Relaxed structures: P4/mbm V3B2(100) on P42/mnm ZnF2(101)

3 cells of V3B2(100) on 2 of ZnF2(101), with [010] along [10-1]; the film is strained by +4.0% and −1.1% in the plane and −0.4% along its normal. The learned potential PET-MAD placed the film on the substrate, for up to three pairs of terminations. DFT then relaxed up to 6 Å on each side of the interface, with the rest of the substrate held and the rest of the film rigid, and the same atoms of each slab alone.

The interface (24 B, 56 F, 36 V and 28 Zn atoms), relaxed in r2SCAN+rVV10:
144
Lattice="0 5.6338 0 -9.3659 0 0 0 0 43.2" pbc="T T F"
F -8.426 0.797 7.277
F -3.743 0.797 7.277
F -7.968 3.614 7.276
F -3.285 3.614 7.276
Zn -7.171 2.051 8.062
Zn -2.488 2.051 8.062
Zn -9.223 4.866 8.065
Zn -4.54 4.866 8.065
F -6.097 0.369 8.735
F -1.415 0.369 8.735
F -5.611 3.182 8.735
F -0.928 3.182 8.735
F -7.942 1.882 9.906
F -3.259 1.882 9.906
F -8.449 4.696 9.906
F -3.766 4.696 9.906
Zn -6.991 0.238 10.601
Zn -2.308 0.238 10.601
Zn -4.719 3.054 10.603
Zn -0.036 3.054 10.603
F -5.601 1.421 11.396
F -0.918 1.421 11.396
F -6.107 4.24 11.395
F -1.424 4.24 11.395
F -7.948 0.152 12.426
F -3.265 0.152 12.426
F -8.443 2.969 12.426
F -3.76 2.969 12.426
Zn -4.683 1.331 13.215
Zn 0 1.331 13.215
Zn -7.024 4.148 13.215
Zn -2.341 4.148 13.215
F -6.101 2.51 14.003
F -1.418 2.51 14.003
F -5.606 5.327 14.003
F -0.923 5.327 14.003
F -8.443 1.228 15.03
F -3.76 1.228 15.03
F -7.948 4.045 15.03
F -3.265 4.045 15.03
Zn -7.024 2.407 15.818
Zn -2.341 2.407 15.818
Zn -4.683 5.224 15.818
Zn 0 5.224 15.818
F -6.101 0.769 16.606
F -1.418 0.769 16.606
F -5.606 3.585 16.606
F -0.923 3.585 16.606
F -7.948 2.304 17.633
F -3.265 2.304 17.633
F -8.443 5.121 17.633
F -3.76 5.121 17.633
Zn -7.024 0.665 18.422
Zn -2.341 0.665 18.422
Zn -4.683 3.482 18.422
Zn 0 3.482 18.422
F -5.606 1.844 19.21
F -0.923 1.844 19.21
F -6.101 4.661 19.21
F -1.418 4.661 19.21
F -7.905 0.564 20.235
F -3.244 0.665 20.224
F -3.901 3.457 20.297
F -8.516 3.471 20.376
Zn -0.02 1.565 20.988
Zn -2.529 4.607 20.959
Zn -4.713 1.754 21.113
Zn -6.688 4.563 21.125
F -1.505 2.98 21.495
F -5.281 0.055 21.827
F -1.076 0.061 21.755
F -6.182 2.816 21.771
Zn -9.365 4.037 22.273
F -7.856 5.081 22.656
F -8.641 2.183 22.813
F -3.722 1.938 22.992
F -1.196 3.891 23.815
F -3.819 4.423 23.801
F -6.237 3.951 24.16
Zn -5.043 1.403 24.311
Zn -7.463 1.822 24.339
F -2.264 0.541 24.702
Zn -2.82 2.809 24.69
F -9.044 0.173 24.757
V -4.828 4.534 25.434
V -7.509 4.601 25.452
V -1.2 4.722 25.586
B -7.656 2.639 26.317
B -4.53 2.564 26.275
B -1.383 2.635 26.397
V -6.105 0.901 26.559
V -2.936 0.891 26.588
V -9.211 0.997 26.662
V -6.091 3.735 27.413
V -9.216 3.777 27.417
V -2.961 3.767 27.36
B -7.646 5.371 27.701
B -4.533 5.367 27.674
B -1.394 5.39 27.736
V -7.646 1.911 28.387
V -4.525 1.897 28.367
V -1.439 1.911 28.417
B -7.649 4.126 29.027
B -4.524 4.113 29.002
B -1.414 4.125 29.026
V -9.213 0.116 29.413
V -6.083 0.1 29.381
V -2.972 0.102 29.388
V -9.213 2.935 30.209
V -6.088 2.926 30.203
V -2.974 2.933 30.203
B -7.647 1.301 30.576
B -4.531 1.3 30.57
B -1.411 1.298 30.586
V -7.652 4.749 31.214
V -4.53 4.749 31.214
V -1.408 4.749 31.214
B -7.652 2.562 31.83
B -4.53 2.562 31.83
B -1.408 2.562 31.83
V -9.213 0.917 32.209
V -6.091 0.917 32.209
V -2.969 0.917 32.209
V -9.213 3.76 33.018
V -6.091 3.76 33.018
V -2.969 3.76 33.018
B -7.653 5.379 33.454
B -4.531 5.379 33.454
B -1.409 5.379 33.454
V -7.652 1.934 33.982
V -4.53 1.934 33.982
V -1.408 1.934 33.982
B -7.651 4.079 34.69
B -4.529 4.079 34.69
B -1.407 4.079 34.69
V -9.215 0.088 35.081
V -6.093 0.088 35.081
V -2.971 0.088 35.081
V -9.215 2.815 35.796
V -6.093 2.815 35.796
V -2.971 2.815 35.796
B -7.652 1.375 35.999
B -4.53 1.375 35.999
B -1.408 1.375 35.999

The strained slab of P4/mbm V3B2(100) alone (24 B and 36 V atoms), relaxed in r2SCAN+rVV10:
60
Lattice="0 5.6338 0 -9.3659 0 0 0 0 24" pbc="T T F"
V -7.615 4.64 6.809
V -4.493 4.64 6.809
V -1.371 4.64 6.809
B -7.614 2.562 7.484
B -4.492 2.562 7.484
B -1.37 2.562 7.484
V -9.175 0.953 7.76
V -6.053 0.953 7.76
V -2.931 0.953 7.76
V -9.175 3.764 8.53
V -6.053 3.764 8.53
V -2.931 3.764 8.53
B -7.614 5.375 8.907
B -4.492 5.375 8.907
B -1.37 5.375 8.907
V -7.614 1.899 9.569
V -4.492 1.899 9.569
V -1.37 1.899 9.569
B -7.614 4.115 10.2
B -4.492 4.115 10.2
B -1.37 4.115 10.2
V -9.175 0.101 10.574
V -6.053 0.101 10.574
V -2.931 0.101 10.574
V -9.175 2.93 11.379
V -6.053 2.93 11.379
V -2.931 2.93 11.379
B -7.614 1.298 11.758
B -4.492 1.298 11.758
B -1.37 1.298 11.758
V -7.614 4.747 12.395
V -4.492 4.747 12.395
V -1.37 4.747 12.395
B -7.614 2.56 13.011
B -4.492 2.56 13.011
B -1.371 2.56 13.011
V -9.175 0.914 13.39
V -6.053 0.914 13.39
V -2.932 0.914 13.39
V -9.175 3.758 14.198
V -6.053 3.758 14.198
V -2.931 3.758 14.198
B -7.616 5.377 14.635
B -4.494 5.377 14.635
B -1.372 5.377 14.635
V -7.615 1.932 15.163
V -4.493 1.932 15.163
V -1.371 1.932 15.163
B -7.614 4.077 15.87
B -4.492 4.077 15.87
B -1.369 4.077 15.87
V -9.178 0.086 16.261
V -6.056 0.086 16.261
V -2.934 0.086 16.261
V -9.177 2.813 16.977
V -6.055 2.813 16.977
V -2.933 2.813 16.977
B -7.614 1.373 17.18
B -4.492 1.373 17.18
B -1.37 1.373 17.18

The interface (24 B, 56 F, 36 V and 28 Zn atoms), relaxed in r2SCAN+rVV10:
144
Lattice="0 5.6338 0 -9.3659 0 0 0 0 43.2" pbc="T T F"
F -8.426 0.797 7.301
F -3.743 0.797 7.301
F -7.968 3.614 7.299
F -3.285 3.614 7.299
Zn -7.171 2.051 8.085
Zn -2.488 2.051 8.085
Zn -9.223 4.866 8.089
Zn -4.54 4.866 8.089
F -6.097 0.369 8.758
F -1.415 0.369 8.758
F -5.611 3.182 8.759
F -0.928 3.182 8.759
F -7.942 1.882 9.93
F -3.259 1.882 9.93
F -8.449 4.696 9.93
F -3.766 4.696 9.93
Zn -6.991 0.238 10.625
Zn -2.308 0.238 10.625
Zn -4.719 3.054 10.627
Zn -0.036 3.054 10.627
F -5.601 1.421 11.42
F -0.918 1.421 11.42
F -6.107 4.24 11.419
F -1.424 4.24 11.419
F -7.948 0.152 12.45
F -3.265 0.152 12.45
F -8.443 2.969 12.45
F -3.76 2.969 12.45
Zn -4.683 1.331 13.239
Zn 0 1.331 13.239
Zn -7.024 4.148 13.239
Zn -2.341 4.148 13.239
F -6.101 2.51 14.027
F -1.418 2.51 14.027
F -5.606 5.327 14.027
F -0.923 5.327 14.027
F -8.443 1.228 15.054
F -3.76 1.228 15.054
F -7.948 4.045 15.054
F -3.265 4.045 15.054
Zn -7.024 2.407 15.842
Zn -2.341 2.407 15.842
Zn -4.683 5.224 15.842
Zn 0 5.224 15.842
F -6.101 0.769 16.63
F -1.418 0.769 16.63
F -5.606 3.585 16.63
F -0.923 3.585 16.63
F -7.948 2.304 17.657
F -3.265 2.304 17.657
F -8.443 5.121 17.657
F -3.76 5.121 17.657
Zn -7.024 0.665 18.445
Zn -2.341 0.665 18.445
Zn -4.683 3.482 18.445
Zn 0 3.482 18.445
F -5.606 1.844 19.234
F -0.923 1.844 19.234
F -6.101 4.661 19.234
F -1.418 4.661 19.234
F -3.353 0.626 20.217
F -8.403 3.298 20.214
F -7.885 0.539 20.3
F -3.845 3.385 20.339
Zn -0.008 1.665 21.031
Zn -7.004 4.455 21.005
Zn -2.422 4.678 21.008
Zn -4.863 1.659 21.086
F -1.402 3.042 21.678
F -1.081 0.219 21.803
F -5.509 5.485 21.828
F -6.216 2.855 21.988
F -8.117 4.445 22.717
F -4.025 1.567 22.914
F -8.698 1.809 22.915
F -3.276 4.444 22.905
Zn -2.451 2.686 23.206
Zn -4.832 5.339 23.845
F -6.585 0.838 23.853
Zn -7.161 3.027 23.866
Zn -8.587 0.138 23.995
F -1.938 1.152 24.27
F -3.468 3.057 25.098
F -0.702 3.153 25.055
V -3.486 1.178 25.82
V -6.745 1.308 25.787
V -0.627 1.287 25.858
B -5.101 5.428 26.072
B -8.392 5.474 26.118
B -2.048 5.414 26.391
V -8.344 3.207 26.458
V -5.17 3.205 26.483
V -2.05 3.245 26.643
B -8.317 1.091 27.321
B -5.181 1.062 27.29
B -2.064 1.094 27.451
V -6.745 5.015 27.622
V -3.639 5.03 27.744
V -0.487 5.042 27.75
V -6.743 2.228 28.463
V -3.648 2.229 28.489
V -0.496 2.238 28.507
B -8.289 3.821 28.818
B -5.209 3.822 28.814
B -2.068 3.819 28.87
V -8.293 0.393 29.5
V -5.206 0.394 29.489
V -2.069 0.392 29.545
B -8.298 2.582 30.104
B -5.201 2.581 30.104
B -2.07 2.579 30.126
V -6.75 4.216 30.474
V -3.638 4.207 30.489
V -0.497 4.208 30.491
V -6.75 1.393 31.323
V -3.628 1.393 31.323
V -0.506 1.393 31.323
B -8.312 5.405 31.696
B -5.19 5.405 31.696
B -2.067 5.405 31.696
V -8.311 3.215 32.3
V -5.189 3.215 32.3
V -2.067 3.215 32.3
B -8.312 1.021 32.981
B -5.19 1.021 32.981
B -2.068 1.021 32.981
V -6.75 5.049 33.329
V -3.628 5.049 33.329
V -0.506 5.049 33.329
V -6.751 2.218 34.119
V -3.629 2.218 34.119
V -0.507 2.218 34.119
B -8.312 3.912 34.474
B -5.19 3.912 34.474
B -2.068 3.912 34.474
V -8.311 0.43 35.272
V -5.189 0.43 35.272
V -2.067 0.43 35.272
B -8.312 2.656 35.647
B -5.19 2.656 35.647
B -2.068 2.656 35.647
V -6.751 4.076 35.988
V -3.629 4.076 35.988
V -0.507 4.076 35.988

The strained slab of P4/mbm V3B2(100) alone (24 B and 36 V atoms), relaxed in r2SCAN+rVV10:
60
Lattice="0 5.6338 0 -9.3659 0 0 0 0 24" pbc="T T F"
V -6.833 1.238 6.91
V -3.711 1.238 6.91
V -0.589 1.237 6.91
B -8.394 5.453 7.25
B -5.272 5.453 7.25
B -2.15 5.453 7.25
V -8.394 3.198 7.636
V -5.272 3.198 7.636
V -2.15 3.198 7.636
B -8.394 1.058 8.445
B -5.272 1.058 8.445
B -2.15 1.058 8.445
V -6.833 4.965 8.77
V -3.711 4.965 8.77
V -0.589 4.965 8.77
V -6.833 2.181 9.579
V -3.711 2.181 9.579
V -0.589 2.181 9.579
B -8.394 3.774 9.926
B -5.272 3.774 9.926
B -2.15 3.774 9.926
V -8.394 0.342 10.589
V -5.272 0.342 10.589
V -2.15 0.342 10.589
B -8.394 2.535 11.201
B -5.272 2.535 11.201
B -2.15 2.535 11.201
V -6.833 4.169 11.576
V -3.711 4.169 11.576
V -0.589 4.169 11.576
V -6.833 1.345 12.414
V -3.711 1.345 12.414
V -0.589 1.345 12.414
B -8.395 5.356 12.787
B -5.273 5.356 12.787
B -2.151 5.356 12.787
V -8.394 3.167 13.39
V -5.272 3.167 13.39
V -2.15 3.167 13.39
B -8.395 0.973 14.072
B -5.273 0.973 14.072
B -2.151 0.973 14.072
V -6.833 5 14.42
V -3.711 5 14.42
V -0.589 5 14.42
V -6.834 2.169 15.21
V -3.712 2.169 15.21
V -0.59 2.169 15.21
B -8.395 3.863 15.565
B -5.273 3.863 15.565
B -2.151 3.863 15.565
V -8.394 0.382 16.363
V -5.272 0.382 16.363
V -2.15 0.382 16.363
B -8.395 2.608 16.738
B -5.273 2.608 16.738
B -2.151 2.608 16.738
V -6.834 4.028 17.079
V -3.712 4.028 17.079
V -0.59 4.028 17.079

The interface (24 B, 56 F, 36 V and 28 Zn atoms), relaxed in r2SCAN+rVV10:
144
Lattice="0 5.6338 0 -9.3659 0 0 0 0 43.2" pbc="T T F"
F -8.426 0.797 7.155
F -3.743 0.797 7.155
F -7.968 3.614 7.153
F -3.285 3.614 7.153
Zn -7.171 2.051 7.939
Zn -2.488 2.051 7.939
Zn -9.223 4.866 7.942
Zn -4.54 4.866 7.942
F -6.097 0.369 8.612
F -1.415 0.369 8.612
F -5.611 3.182 8.612
F -0.928 3.182 8.612
F -7.942 1.882 9.784
F -3.259 1.882 9.784
F -8.449 4.696 9.784
F -3.766 4.696 9.784
Zn -6.991 0.238 10.479
Zn -2.308 0.238 10.479
Zn -4.719 3.054 10.48
Zn -0.036 3.054 10.48
F -5.601 1.421 11.274
F -0.918 1.421 11.274
F -6.107 4.24 11.273
F -1.424 4.24 11.273
F -7.948 0.152 12.304
F -3.265 0.152 12.304
F -8.443 2.969 12.304
F -3.76 2.969 12.304
Zn -4.683 1.331 13.092
Zn 0 1.331 13.092
Zn -7.024 4.148 13.092
Zn -2.341 4.148 13.092
F -6.101 2.51 13.881
F -1.418 2.51 13.881
F -5.606 5.327 13.881
F -0.923 5.327 13.881
F -8.443 1.228 14.907
F -3.76 1.228 14.907
F -7.948 4.045 14.907
F -3.265 4.045 14.907
Zn -7.024 2.407 15.696
Zn -2.341 2.407 15.696
Zn -4.683 5.224 15.696
Zn 0 5.224 15.696
F -6.101 0.769 16.484
F -1.418 0.769 16.484
F -5.606 3.585 16.484
F -0.923 3.585 16.484
F -7.948 2.304 17.511
F -3.265 2.304 17.511
F -8.443 5.121 17.511
F -3.76 5.121 17.511
Zn -7.024 0.665 18.299
Zn -2.341 0.665 18.299
Zn -4.683 3.482 18.299
Zn 0 3.482 18.299
F -5.606 1.844 19.087
F -0.923 1.844 19.087
F -6.101 4.661 19.087
F -1.418 4.661 19.087
F -8.408 3.313 20.038
F -8.011 0.49 20.078
F -3.702 3.375 20.101
F -3.216 0.526 20.152
Zn -4.671 1.768 20.843
Zn -9.355 1.695 20.869
Zn -7.035 4.486 20.892
Zn -2.186 4.518 20.953
F -5.588 0.098 21.6
F -6.134 2.825 21.655
F -1.242 2.965 21.724
F -1.119 0.329 22.03
F -7.986 4.471 22.589
F -3.715 1.518 22.666
F -8.396 1.654 22.665
F -3.206 4.218 22.675
Zn -4.574 5.485 23.249
Zn -7.315 2.999 23.596
Zn -0.679 1.354 23.727
F -5.46 3.834 23.852
Zn -2.917 2.68 23.962
F -8.913 0.013 24.756
F -2.806 0.044 24.767
F -5.765 0.334 24.803
B -1.151 2.541 25.51
B -7.372 2.646 25.687
B -4.171 2.648 25.756
V -8.929 4.097 25.913
V -5.783 4.173 25.854
V -2.685 4.135 26.015
V -8.935 1.171 26.634
V -5.789 1.215 26.668
V -2.683 1.156 26.674
B -7.353 5.224 27.132
B -4.26 5.228 27.172
B -1.116 5.221 27.152
V -7.362 3.072 27.725
V -1.114 3.052 27.669
V -4.25 3.077 27.765
B -7.366 0.897 28.294
B -4.245 0.9 28.32
B -1.116 0.892 28.303
V -8.921 4.892 28.718
V -5.811 4.907 28.733
V -2.682 4.897 28.746
V -8.93 2.054 29.509
V -5.809 2.061 29.526
V -2.676 2.057 29.518
B -7.368 3.695 29.914
B -4.245 3.7 29.927
B -1.117 3.689 29.902
V -7.37 0.264 30.538
V -4.242 0.265 30.545
V -1.118 0.261 30.538
B -7.366 2.44 31.169
B -4.244 2.44 31.169
B -1.122 2.44 31.169
V -8.926 4.074 31.538
V -5.804 4.074 31.538
V -2.682 4.074 31.538
V -8.926 1.256 32.354
V -5.804 1.256 32.354
V -2.682 1.256 32.354
B -7.366 5.27 32.737
B -4.244 5.27 32.737
B -1.122 5.27 32.737
V -7.365 3.065 33.355
V -4.243 3.065 33.355
V -1.121 3.065 33.355
B -7.366 0.917 34.034
B -4.244 0.917 34.034
B -1.122 0.917 34.034
V -8.927 4.942 34.402
V -5.805 4.942 34.402
V -2.683 4.942 34.402
V -8.927 2.117 35.136
V -5.805 2.117 35.136
V -2.683 2.117 35.136
B -7.367 3.706 35.436
B -4.245 3.706 35.436
B -1.123 3.706 35.436
V -7.367 0.094 36.11
V -4.245 0.094 36.11
V -1.123 0.094 36.11

The strained slab of P4/mbm V3B2(100) alone (24 B and 36 V atoms), relaxed in r2SCAN+rVV10:
60
Lattice="0 5.6338 0 -9.3659 0 0 0 0 24" pbc="T T F"
B -7.387 2.407 6.795
B -4.265 2.407 6.795
B -1.143 2.407 6.795
V -8.948 3.865 7.041
V -5.826 3.865 7.041
V -2.704 3.865 7.041
V -8.948 1.146 7.74
V -5.826 1.146 7.74
V -2.704 1.146 7.74
B -7.387 5.137 8.126
B -4.265 5.137 8.126
B -1.143 5.137 8.126
V -7.387 2.989 8.826
V -4.265 2.989 8.826
V -1.143 2.989 8.826
B -7.387 0.789 9.356
B -4.265 0.789 9.356
B -1.143 0.789 9.356
V -8.948 4.81 9.795
V -5.826 4.81 9.795
V -2.704 4.81 9.795
V -8.948 1.959 10.596
V -5.826 1.959 10.596
V -2.704 1.959 10.596
B -7.387 3.609 10.994
B -4.265 3.609 10.994
B -1.143 3.609 10.994
V -7.387 0.17 11.605
V -4.265 0.17 11.605
V -1.143 0.17 11.605
B -7.387 2.346 12.24
B -4.265 2.346 12.24
B -1.143 2.346 12.24
V -8.948 3.98 12.609
V -5.826 3.98 12.609
V -2.704 3.98 12.609
V -8.947 1.162 13.425
V -5.825 1.162 13.425
V -2.703 1.162 13.425
B -7.387 5.176 13.808
B -4.265 5.176 13.808
B -1.143 5.176 13.808
V -7.387 2.971 14.425
V -4.265 2.971 14.425
V -1.143 2.971 14.425
B -7.387 0.823 15.105
B -4.265 0.823 15.105
B -1.143 0.823 15.105
V -8.948 4.848 15.473
V -5.826 4.848 15.473
V -2.704 4.848 15.473
V -8.949 2.023 16.207
V -5.827 2.023 16.207
V -2.705 2.023 16.207
B -7.388 3.612 16.507
B -4.266 3.612 16.507
B -1.144 3.612 16.507
V -7.388 0 17.181
V -4.266 0 17.181
V -1.144 0 17.181
